Relaxed structures from a DFT study of these cases:
- an O vacancy near the interface of monoclinic HfO2(001) on amorphous SiO2
- an O vacancy with added 2 H near the interface of monoclinic HfO2(001) on amorphous SiO2

They can include metastable forms and reference structures, such as a clean host or a free molecule. Learned potentials proposed many of the starting structures, and made any amorphous part.

A periodic cell (HHf50O178Si39, net moment 1 μB), relaxed in r2SCAN:
268
Lattice="11.4649 0 0 0.1224 11.5557 0 0 0 26.6217" pbc="T T T"
O 10.505 1.825 0.105
O 0.525 4.083 0.057
O 2.87 8.645 0.09
O 7.932 8.843 0.111
O 3.452 11.321 0.082
O 1.155 6.727 0.189
O 6.154 4.17 0.291
O 2.76 2.301 0.489
O 9.642 5.307 0.528
O 0.579 9.317 0.516
O 7.453 0.251 0.623
Hf 5.673 11.414 0.722
O 5.45 7.019 0.759
Hf 3.543 6.787 0.974
Hf 9.985 9.024 0.991
Hf 0.779 2.241 1.242
Hf 7.756 4.498 1.246
Hf 9.116 0.798 1.42
Hf 4.735 3.204 1.398
Hf 0.128 5.588 1.599
Hf 2.409 10.107 1.562
O 3.609 4.899 1.74
Hf 6.82 7.988 1.693
O 1.195 0.323 1.772
O 8.312 2.695 1.802
O 5.86 9.732 1.89
O 10.624 7.36 1.993
O 5.477 1.449 2.357
O 10.129 10.694 2.389
O 0.912 3.779 2.55
O 7.747 6.169 2.463
O 3.294 8.363 2.563
O 10.813 1.751 2.746
O 8.612 8.676 2.725
O 6.291 4.023 2.813
O 1.689 6.283 2.805
O 3.869 10.978 2.766
O 3.547 2.861 3.228
O 10.333 5.127 3.239
O 8.146 0.57 3.293
O 1.252 9.747 3.272
O 5.891 7.59 3.501
Hf 0.212 0.012 3.67
Hf 7.144 2.307 3.703
Hf 2.619 4.627 3.71
Hf 9.492 6.981 3.727
Hf 4.84 9.361 3.761
Hf 3.972 1.063 4.044
Hf 1.775 7.941 4.141
Hf 8.666 10.308 4.116
Hf 10.86 3.36 4.176
Hf 6.322 5.692 4.187
O 1.937 0.793 4.406
O 8.855 3.05 4.501
O 4.322 5.405 4.462
O 6.654 10.045 4.455
O 11.229 7.57 4.557
O 5.87 1.325 5.034
O 10.552 10.565 5.047
O 1.317 3.646 5.101
O 8.227 5.939 5.117
O 3.652 8.261 5.158
O 11.153 1.48 5.345
O 4.372 10.738 5.348
O 6.6 3.79 5.373
O 2.065 6.091 5.407
O 8.954 8.4 5.373
O 3.596 2.045 5.906
O 1.364 8.98 5.92
O 8.282 11.292 5.943
O 10.499 4.379 5.973
O 5.957 6.591 6.053
Hf 1.593 1.743 6.303
Hf 6.277 10.969 6.315
Hf 8.475 4.049 6.367
Hf 3.927 6.363 6.386
Hf 10.851 8.63 6.355
Hf 9.898 0.435 6.737
Hf 5.325 2.757 6.731
Hf 0.774 5.077 6.799
Hf 7.7 7.354 6.804
Hf 3.109 9.66 6.758
O 2.141 11.451 7.045
O 8.95 2.229 7.122
O 4.352 4.532 7.118
O 6.714 9.133 7.095
O 11.317 6.867 7.228
O 6.207 1.048 7.662
O 1.652 3.358 7.71
O 10.882 10.278 7.654
O 8.581 5.651 7.771
O 4.005 7.96 7.765
O 4.779 10.519 7.939
O 0.106 1.293 7.957
O 7.003 3.63 7.974
O 2.445 5.927 8.037
O 9.351 8.198 8.037
O 4.277 2.441 8.543
O 2.004 9.301 8.511
O 8.849 0.098 8.557
O 11.184 4.736 8.633
O 6.667 7.057 8.669
Hf 1.085 11.116 8.892
Hf 7.895 1.878 8.959
Hf 3.323 4.218 8.981
Hf 5.667 8.813 8.954
Hf 10.227 6.517 9.088
Hf 4.711 0.606 9.299
Hf 0.174 2.91 9.383
Hf 7.112 5.215 9.432
Hf 9.385 9.832 9.375
Hf 2.491 7.555 9.463
O 2.708 0.235 9.678
O 7.399 9.534 9.73
O 9.646 2.544 9.775
O 5.066 4.952 9.821
O 0.526 7.114 9.929
O 6.585 0.783 10.248
O 11.273 10.12 10.224
O 2.054 3.165 10.31
O 8.963 5.43 10.425
O 4.419 7.74 10.392
O 7.231 3.401 10.502
O 5.142 10.22 10.533
O 0.457 0.993 10.561
O 2.8 5.607 10.648
O 9.695 7.936 10.738
O 4.339 1.591 11.085
O 2.11 8.837 11.12
O 8.988 10.924 11.168
O 11.265 3.831 11.271
Hf 2.341 1.198 11.528
O 6.697 6.124 11.504
Hf 9.159 3.529 11.565
Hf 4.707 5.903 11.621
Hf 7.071 10.432 11.628
Hf 0.119 8.245 11.724
Hf 6.215 2.168 11.793
Hf 3.858 9.456 11.906
Hf 10.768 11.523 11.854
Hf 1.548 4.561 12.037
Hf 8.424 6.975 12.327
O 7.536 8.72 12.371
O 3.029 11.132 12.382
O 5.033 3.851 12.464
O 1.454 6.896 12.616
O 9.68 1.624 12.847
O 11.051 9.831 12.756
O 7.244 0.595 12.941
O 2.559 2.869 12.855
O 4.015 7.71 13.018
O 7.591 3.042 13.135
O 9.328 4.9 13.06
O 5.455 10.466 13.129
O 0.709 0.659 13.182
O 10.47 7.041 13.176
O 3.286 5.384 13.278
Si 4.036 3.08 13.506
O 4.804 1.573 13.62
Si 2.727 6.875 13.6
Si 8.273 1.666 13.662
O 0.476 4.762 13.671
Si 10.56 5.532 13.903
Si 5.049 0.035 14.254
O 8.048 6.872 14.338
O 1.636 9.835 14.32
Si 0.839 11.29 14.487
O 3.936 3.517 15.024
O 2.339 7.397 15.102
O 10.804 11.013 15.106
O 3.949 11.053 15.151
O 8.252 1.632 15.299
O 6.143 0.234 15.427
O 10.357 5.317 15.517
O 8.953 9.084 15.491
Si 1.619 8.776 15.551
Si 8.215 7.634 15.716
O 1.516 0.416 15.761
O 11.529 8.601 15.944
Si 10.342 9.722 15.969
Si 6.925 1.381 16.225
Si 2.888 11.111 16.335
O 6.049 2.748 16.435
Si 4.652 3.578 16.442
O 6.768 7.848 16.401
O 2.415 9.587 16.747
O 4.8 5.154 16.767
Si 10.222 5.817 17.031
O 9.032 6.901 16.959
O 3.575 2.939 17.469
O 0.152 6.503 17.523
O 10.182 10.197 17.506
O 3.339 0.262 17.681
O 7.226 0.79 17.712
O 4.575 7.711 17.672
Si 6.1 8.306 17.771
Si 4.224 6.137 17.913
O 6.324 9.897 17.877
O 2.639 5.975 18.119
O 9.978 4.682 18.221
Si 3.079 1.718 18.364
O 1.5 1.812 18.689
Si 1.196 6.3 18.714
Si 7.03 11.093 18.699
Si 10.032 10.583 19.034
O 6.665 7.69 19.18
O 10.78 0.353 19.334
O 4.984 5.653 19.255
O 8.459 10.711 19.399
O 1.294 7.689 19.576
H 2.456 9.976 19.621
O 3.95 1.777 19.716
Si 10.673 4.381 19.679
O 0.647 5.145 19.7
Si 0.355 1.494 19.78
O 5.926 11.406 19.844
O 10.953 2.82 19.995
O 10.734 9.425 19.968
Si 6.145 6.432 20.056
O 7.387 5.457 20.334
O 1.895 10.031 20.414
Si 0.629 8.79 20.495
Si 4.847 0.841 20.664
O 9.801 4.891 20.944
O 1.155 0.94 21.124
O 5.857 1.738 21.513
O 5.454 6.835 21.477
O 3.813 11.543 21.512
Si 8.33 5.038 21.578
Si 2.229 11.302 21.622
O 5.221 4.207 21.981
O 0.579 8.448 22.049
O 7.758 3.616 22.17
Si 6.254 3.028 22.396
Si 5.026 5.712 22.571
O 8.296 6.225 22.699
O 1.703 10.571 22.949
O 3.534 5.846 23.107
Si 0.72 9.313 23.428
O 6.005 5.829 23.85
O 6.057 2.481 23.908
O 10.749 9.823 23.888
Si 7.386 6.622 24.011
O 10.127 0.697 24.317
O 7.084 8.18 24.263
O 11.248 2.973 24.418
O 1.695 4.691 24.356
O 8.265 10.408 24.484
O 3.531 1.428 24.577
Si 3.205 5.188 24.57
O 1.331 8.418 24.599
O 10.695 5.492 24.752
Si 9.788 10.767 24.795
Si 4.801 2.437 24.912
O 4.132 3.896 24.908
Si 0.324 4.356 25.074
Si 11.097 1.596 25.209
O 8.141 6.035 25.317
Si 7.255 9.426 25.312
O 1.129 1.016 25.617
O 3.444 6.235 25.713
O 5.929 10.219 25.722
Si 9.687 6.224 25.784
Si 2.752 1.085 25.973
O 10.14 7.739 25.982
Si 1.369 8.217 26.214
O 5.208 1.84 26.375
O 9.98 10.752 26.399

A periodic cell (HHf50O178Si39, charge -1), relaxed in r2SCAN:
268
Lattice="11.4649 0 0 0.1224 11.5557 0 0 0 26.6217" pbc="T T T"
O 0.501 4.066 0.043
O 10.456 1.811 0.084
O 2.843 8.645 0.081
O 7.906 8.825 0.109
O 3.418 11.314 0.094
O 1.147 6.731 0.202
O 6.108 4.167 0.302
O 2.752 2.282 0.539
O 9.629 5.274 0.543
O 0.553 9.304 0.522
O 7.415 0.233 0.628
O 5.432 7.01 0.741
Hf 5.638 11.39 0.681
Hf 3.519 6.78 0.917
Hf 9.96 9.008 0.967
Hf 0.745 2.225 1.204
Hf 7.724 4.489 1.223
Hf 9.091 0.777 1.387
Hf 4.69 3.19 1.384
Hf 2.376 10.094 1.542
Hf 0.111 5.577 1.574
O 3.573 4.905 1.739
Hf 6.797 7.981 1.67
O 1.153 0.303 1.767
O 8.271 2.68 1.788
O 5.832 9.719 1.894
O 10.607 7.348 2
O 5.448 1.447 2.378
O 10.104 10.687 2.395
O 0.892 3.767 2.534
O 7.726 6.161 2.453
O 3.265 8.351 2.558
O 10.785 1.749 2.728
O 8.589 8.667 2.718
O 6.273 4.024 2.816
O 1.643 6.274 2.825
O 3.836 10.967 2.765
O 3.53 2.864 3.237
O 10.314 5.118 3.236
O 8.124 0.561 3.284
O 1.229 9.739 3.277
O 5.867 7.577 3.494
Hf 0.191 0.006 3.644
Hf 7.121 2.295 3.674
Hf 2.598 4.625 3.689
Hf 9.478 6.971 3.702
Hf 4.816 9.35 3.737
Hf 3.959 1.055 4.019
Hf 10.843 3.354 4.144
Hf 1.756 7.933 4.122
Hf 8.649 10.301 4.088
Hf 6.3 5.686 4.164
O 1.917 0.797 4.393
O 6.635 10.035 4.446
O 8.836 3.05 4.487
O 4.302 5.395 4.469
O 11.209 7.562 4.558
O 5.851 1.315 5.032
O 10.532 10.55 5.04
O 1.294 3.639 5.095
O 8.205 5.929 5.108
O 3.633 8.248 5.153
O 11.131 1.47 5.325
O 4.353 10.728 5.335
O 6.582 3.783 5.373
O 2.048 6.081 5.416
O 8.931 8.388 5.365
O 3.58 2.045 5.9
O 1.349 8.969 5.921
O 8.266 11.291 5.926
O 10.486 4.379 5.959
O 5.944 6.586 6.051
Hf 1.576 1.742 6.273
Hf 8.464 4.06 6.334
Hf 10.835 8.623 6.333
Hf 6.263 10.963 6.285
Hf 3.914 6.358 6.374
Hf 9.891 0.418 6.7
Hf 5.304 2.752 6.705
Hf 3.095 9.653 6.735
Hf 0.761 5.065 6.783
Hf 7.688 7.346 6.779
O 2.123 11.446 7.021
O 8.947 2.234 7.104
O 4.355 4.537 7.136
O 6.695 9.119 7.081
O 11.307 6.861 7.226
O 6.201 1.053 7.644
O 10.873 10.278 7.636
O 1.647 3.356 7.708
O 8.568 5.656 7.76
O 3.997 7.958 7.76
O 0.091 1.3 7.932
O 4.77 10.525 7.916
O 7.005 3.636 7.977
O 2.44 5.92 8.047
O 9.341 8.198 8.021
O 8.83 0.094 8.517
O 4.271 2.439 8.53
O 2.009 9.307 8.509
O 11.154 4.72 8.619
O 6.66 7.039 8.681
Hf 7.906 1.884 8.889
Hf 5.658 8.812 8.931
Hf 1.086 11.125 8.863
Hf 3.319 4.215 8.98
Hf 10.228 6.527 9.064
Hf 4.697 0.604 9.27
Hf 9.384 9.834 9.346
Hf 0.163 2.903 9.364
Hf 7.096 5.21 9.426
Hf 2.496 7.56 9.457
O 2.701 0.265 9.65
O 7.388 9.554 9.692
O 9.633 2.476 9.831
O 5.093 4.886 9.869
O 0.529 7.109 9.914
O 6.582 0.847 10.228
O 11.269 10.133 10.19
O 2.027 3.179 10.308
O 8.96 5.396 10.385
O 4.434 7.735 10.386
O 0.459 1.004 10.522
O 7.326 3.301 10.505
O 5.127 10.236 10.491
O 2.833 5.602 10.653
O 9.69 7.931 10.717
O 4.311 1.639 11.049
O 2.115 8.836 11.114
O 8.976 10.953 11.12
O 11.259 3.885 11.251
Hf 2.315 1.221 11.524
O 6.715 6.111 11.534
Hf 9.219 3.659 11.567
Hf 7.057 10.477 11.57
Hf 4.712 5.908 11.651
Hf 0.116 8.248 11.71
Hf 6.119 2.212 11.774
Hf 10.764 11.531 11.809
Hf 3.866 9.462 11.897
Hf 1.56 4.585 12.054
O 7.514 8.77 12.336
O 3.048 11.15 12.324
Hf 8.401 7.048 12.404
O 5.006 3.851 12.534
O 1.466 6.868 12.577
O 9.662 1.683 12.704
O 11.004 9.834 12.699
O 7.225 0.693 12.813
O 2.548 2.888 12.871
O 7.622 3.096 12.989
O 4.019 7.69 12.988
O 0.723 0.667 13.099
O 9.347 4.955 13.101
O 5.476 10.504 13.053
O 10.479 7.082 13.161
O 3.285 5.378 13.308
O 4.771 1.567 13.586
Si 8.28 1.726 13.561
Si 4.002 3.079 13.599
Si 2.723 6.878 13.596
O 0.462 4.778 13.664
Si 10.586 5.603 13.95
Si 5.054 0.026 14.23
O 1.64 9.833 14.216
O 8.049 7.003 14.379
Si 0.892 11.312 14.429
O 10.852 11.079 15.027
O 3.912 3.421 15.137
O 2.317 7.413 15.065
O 3.993 10.951 15.09
O 8.287 1.712 15.162
O 6.207 0.255 15.312
Si 1.599 8.806 15.493
O 8.958 9.227 15.461
O 1.618 0.447 15.637
O 10.424 5.472 15.554
Si 8.227 7.792 15.768
O 11.497 8.631 15.807
Si 10.374 9.815 15.944
Si 7.017 1.365 16.153
Si 2.939 11.112 16.297
O 6.099 2.696 16.429
O 6.803 8.039 16.462
Si 4.683 3.512 16.564
O 2.389 9.611 16.665
O 4.807 5.114 16.796
O 9.081 7.053 16.961
Si 10.289 5.989 17.085
O 7.576 0.635 17.448
O 10.334 10.276 17.464
O 3.46 0.282 17.553
O 0.203 6.685 17.576
O 3.718 2.886 17.68
O 4.621 7.706 17.667
Si 4.238 6.142 17.93
Si 6.1 8.396 17.867
O 2.648 6.009 18.114
O 6.257 9.979 18.079
O 10.011 4.84 18.23
Si 3.164 1.587 18.489
O 1.559 1.696 18.687
Si 7.162 11.223 18.671
Si 1.253 6.459 18.787
Si 10.129 10.597 19.026
O 6.688 7.673 19.213
O 10.75 0.432 19.332
O 4.992 5.652 19.271
O 8.543 10.637 19.331
O 6.157 0.571 19.592
O 1.459 7.811 19.633
Si 10.72 4.462 19.676
O 0.644 5.304 19.744
Si 0.387 1.513 19.798
O 11.043 2.906 19.848
O 3.89 1.43 19.871
O 10.846 9.432 19.899
Si 6.167 6.408 20.072
O 7.399 5.414 20.335
Si 0.818 8.997 20.515
O 1.863 10.232 20.57
Si 4.904 0.498 20.825
O 9.804 4.844 20.962
H 5.273 10.593 20.958
O 1.017 1.077 21.233
O 5.489 6.768 21.512
Si 8.322 4.941 21.574
Si 2.114 11.392 21.726
O 5.782 1.536 21.779
O 3.503 0.237 21.933
O 5.253 4.123 21.989
O 0.565 8.491 22.046
O 7.754 3.51 22.141
Si 6.249 2.898 22.412
Si 5.038 5.619 22.562
O 8.266 6.106 22.739
O 3.531 5.743 23.079
O 1.468 10.72 23.11
Si 0.643 9.349 23.412
O 5.954 5.788 23.894
O 10.621 9.693 23.95
O 6.106 2.581 24.021
Si 7.351 6.55 24.017
O 10.122 0.643 24.314
O 7.097 8.125 24.269
O 11.205 2.955 24.405
O 1.666 4.683 24.359
O 8.187 10.432 24.518
O 3.533 1.441 24.616
Si 3.187 5.157 24.553
O 1.266 8.425 24.597
O 10.656 5.467 24.756
Si 9.735 10.729 24.789
Si 4.805 2.445 24.933
O 4.079 3.881 25.019
Si 0.292 4.333 25.051
Si 11.068 1.574 25.186
Si 7.217 9.386 25.294
O 8.093 5.991 25.363
O 1.108 1.073 25.684
O 3.411 6.248 25.672
O 5.88 10.149 25.744
Si 9.649 6.185 25.788
Si 2.745 1.093 25.98
O 10.105 7.693 26.019
Si 1.34 8.217 26.184
O 5.194 1.818 26.409
O 9.925 10.744 26.412

A periodic cell (HHf50O178Si39, charge -1), relaxed in r2SCAN:
268
Lattice="11.4649 0 0 0.1224 11.5557 0 0 0 26.6217" pbc="T T T"
O 10.473 1.8 0.115
O 0.503 4.045 0.068
O 2.861 8.602 0.11
O 7.914 8.809 0.14
O 3.416 11.276 0.084
O 1.121 6.718 0.183
O 6.117 4.108 0.292
O 2.755 2.244 0.508
O 0.572 9.297 0.504
O 7.434 0.226 0.637
O 9.661 5.274 0.578
Hf 5.661 11.372 0.677
O 5.429 6.96 0.824
Hf 3.51 6.745 0.992
Hf 9.976 8.996 0.976
Hf 0.763 2.215 1.224
Hf 7.728 4.488 1.21
Hf 9.104 0.772 1.407
Hf 4.698 3.152 1.358
Hf 0.126 5.568 1.585
Hf 2.392 10.075 1.553
Hf 6.811 7.962 1.693
O 1.173 0.291 1.779
O 8.295 2.687 1.794
O 3.588 4.849 1.757
O 5.837 9.701 1.896
O 10.633 7.347 2.012
O 5.467 1.436 2.363
O 10.119 10.68 2.406
O 7.751 6.147 2.467
O 0.913 3.757 2.551
O 3.289 8.354 2.588
O 8.608 8.659 2.733
O 10.807 1.738 2.75
O 6.288 4.021 2.814
O 1.706 6.273 2.799
O 3.85 10.96 2.775
O 3.538 2.832 3.24
O 8.143 0.562 3.297
O 10.355 5.12 3.264
O 1.238 9.722 3.28
O 5.907 7.58 3.535
Hf 7.139 2.3 3.678
Hf 2.625 4.601 3.695
Hf 9.499 6.966 3.716
Hf 0.335 11.549 3.658
Hf 4.839 9.345 3.753
Hf 3.978 1.039 4.03
Hf 1.779 7.923 4.137
Hf 8.67 10.297 4.099
Hf 10.864 3.345 4.162
Hf 6.325 5.674 4.175
O 1.938 0.775 4.415
O 8.855 3.044 4.499
O 4.324 5.391 4.469
O 6.657 10.046 4.451
O 11.234 7.557 4.567
O 5.872 1.311 5.036
O 1.318 3.625 5.112
O 8.229 5.921 5.123
O 10.553 10.542 5.053
O 3.656 8.238 5.17
O 11.155 1.462 5.346
O 6.602 3.775 5.384
O 2.064 6.07 5.412
O 8.953 8.383 5.372
O 4.376 10.719 5.351
O 3.603 2.03 5.916
O 1.373 8.967 5.929
O 8.29 11.283 5.942
O 10.507 4.363 5.979
O 5.965 6.562 6.072
Hf 1.599 1.73 6.292
Hf 8.485 4.05 6.349
Hf 10.855 8.621 6.342
Hf 6.287 10.96 6.299
Hf 3.933 6.35 6.378
Hf 9.915 0.411 6.719
Hf 5.326 2.739 6.719
Hf 0.786 5.053 6.792
Hf 7.709 7.339 6.789
Hf 3.118 9.648 6.751
O 2.153 11.443 7.049
O 8.973 2.229 7.124
O 4.362 4.517 7.129
O 6.708 9.109 7.081
O 11.324 6.848 7.225
O 6.226 1.043 7.662
O 1.67 3.345 7.726
O 10.898 10.272 7.653
O 8.594 5.645 7.776
O 4.019 7.95 7.772
O 4.792 10.522 7.937
O 0.116 1.289 7.96
O 7.027 3.624 7.995
O 2.458 5.918 8.037
O 9.363 8.196 8.02
O 8.854 0.092 8.533
O 2.028 9.303 8.516
O 4.3 2.43 8.557
O 11.182 4.71 8.639
O 6.698 7.042 8.694
Hf 7.927 1.875 8.909
Hf 5.688 8.811 8.944
Hf 1.115 11.122 8.894
Hf 3.337 4.207 8.978
Hf 10.254 6.519 9.06
Hf 4.72 0.596 9.301
Hf 0.189 2.891 9.39
Hf 7.121 5.206 9.44
Hf 9.408 9.832 9.357
Hf 2.522 7.556 9.456
O 2.725 0.264 9.689
O 7.409 9.574 9.692
O 5.111 4.898 9.839
O 9.658 2.45 9.86
O 0.551 7.117 9.906
O 11.289 10.138 10.212
O 6.612 0.845 10.258
O 2.061 3.169 10.331
O 8.992 5.405 10.421
O 4.455 7.734 10.391
O 7.357 3.295 10.544
O 5.155 10.233 10.512
O 0.485 1.001 10.564
O 2.85 5.601 10.628
O 9.716 7.951 10.689
O 4.345 1.603 11.102
O 2.142 8.855 11.106
O 8.995 10.952 11.144
O 11.284 3.85 11.276
O 6.73 6.096 11.484
Hf 2.34 1.232 11.571
Hf 9.242 3.609 11.606
Hf 4.728 5.923 11.62
Hf 7.079 10.467 11.6
Hf 0.148 8.263 11.697
Hf 6.152 2.199 11.813
Hf 10.777 11.537 11.848
Hf 3.881 9.479 11.912
Hf 1.588 4.592 12.054
Hf 8.45 7.012 12.284
O 7.513 8.73 12.295
O 3.046 11.152 12.369
O 5.039 3.865 12.47
O 1.5 6.878 12.538
O 11.032 9.836 12.717
O 9.657 1.657 12.807
O 7.234 0.672 12.882
O 2.594 2.915 12.919
O 4.033 7.724 13.005
O 7.629 3.073 13.068
O 9.396 4.916 13.081
O 10.525 7.058 13.1
O 5.475 10.534 13.078
O 0.734 0.685 13.15
O 3.314 5.405 13.258
Si 4.063 3.167 13.605
Si 2.737 6.896 13.58
O 4.79 1.625 13.676
Si 8.267 1.703 13.67
O 0.508 4.8 13.668
Si 10.608 5.6 13.93
O 8.155 6.912 14.237
Si 5.05 0.047 14.265
O 1.629 9.843 14.258
Si 0.888 11.322 14.476
O 2.275 7.4 15.043
O 4.14 3.748 15.071
O 3.972 10.987 15.117
O 10.843 11.095 15.062
O 8.223 1.666 15.291
O 8.984 9.206 15.321
O 6.183 0.217 15.381
O 10.415 5.43 15.525
Si 1.59 8.794 15.516
Si 8.234 7.768 15.586
O 1.6 0.431 15.712
O 11.494 8.659 15.88
Si 10.336 9.812 15.935
O 6.723 8.053 16.024
Si 6.92 1.337 16.27
Si 2.928 11.076 16.334
O 6.021 2.67 16.522
Si 4.664 3.579 16.594
O 2.4 9.574 16.689
O 9.041 7.062 16.83
Si 10.213 5.968 17.042
O 4.888 5.028 17.227
O 3.443 2.833 17.337
O 4.555 7.691 17.383
Si 6.11 8.208 17.51
O 10.13 10.281 17.452
O 3.403 0.224 17.64
O 0.133 6.639 17.556
O 7.24 0.672 17.698
O 6.308 9.788 17.861
O 2.611 6.003 18.1
Si 4.216 6.255 18.096
O 9.923 4.808 18.181
Si 3.038 1.65 18.338
O 6.811 7.255 18.566
O 1.462 1.676 18.663
Si 6.99 10.973 18.703
Si 1.193 6.381 18.751
Si 10.008 10.553 19.034
O 10.677 0.365 19.373
O 8.425 10.618 19.397
O 3.966 1.789 19.639
Si 10.618 4.433 19.639
O 4.76 6.279 19.595
O 1.341 7.721 19.63
O 0.586 5.2 19.679
Si 0.301 1.483 19.784
O 5.872 11.367 19.803
O 10.934 2.859 19.86
O 10.737 9.368 19.87
Si 6.199 6.962 20.178
O 7.314 5.739 20.433
O 1.771 10.161 20.423
H 6.475 8.393 20.503
Si 0.714 8.924 20.469
Si 4.783 0.801 20.626
O 9.708 4.872 20.902
O 1.078 1.031 21.165
O 3.605 0.056 21.501
O 5.819 1.687 21.474
Si 8.239 5.094 21.549
Si 2.129 11.285 21.546
O 5.537 6.862 21.795
O 5.1 4.141 21.992
O 0.536 8.498 22.031
O 7.659 3.626 22.062
Si 6.185 2.998 22.327
Si 5.017 5.643 22.63
O 8.317 6.101 22.856
O 1.668 10.648 22.995
O 3.517 5.771 23.186
Si 0.737 9.344 23.39
O 6.013 2.443 23.867
O 5.979 5.587 23.975
O 10.764 9.789 23.96
Si 7.311 6.465 24.082
O 10.058 0.663 24.346
O 11.191 2.942 24.428
O 1.667 4.636 24.397
O 7.012 8.034 24.358
O 8.25 10.296 24.492
O 3.504 1.366 24.578
Si 3.187 5.111 24.612
O 1.343 8.424 24.584
O 10.654 5.454 24.783
Si 9.763 10.712 24.802
Si 4.783 2.373 24.885
O 4.071 3.806 25.025
Si 0.284 4.317 25.078
Si 11.051 1.562 25.207
Si 7.23 9.326 25.31
O 8.076 5.949 25.456
O 1.091 1.018 25.658
O 5.92 10.153 25.733
O 3.414 6.151 25.777
Si 9.648 6.176 25.814
Si 2.726 1.043 25.963
O 10.093 7.695 26.011
Si 1.365 8.201 26.18
O 5.201 1.763 26.356
O 9.934 10.732 26.423
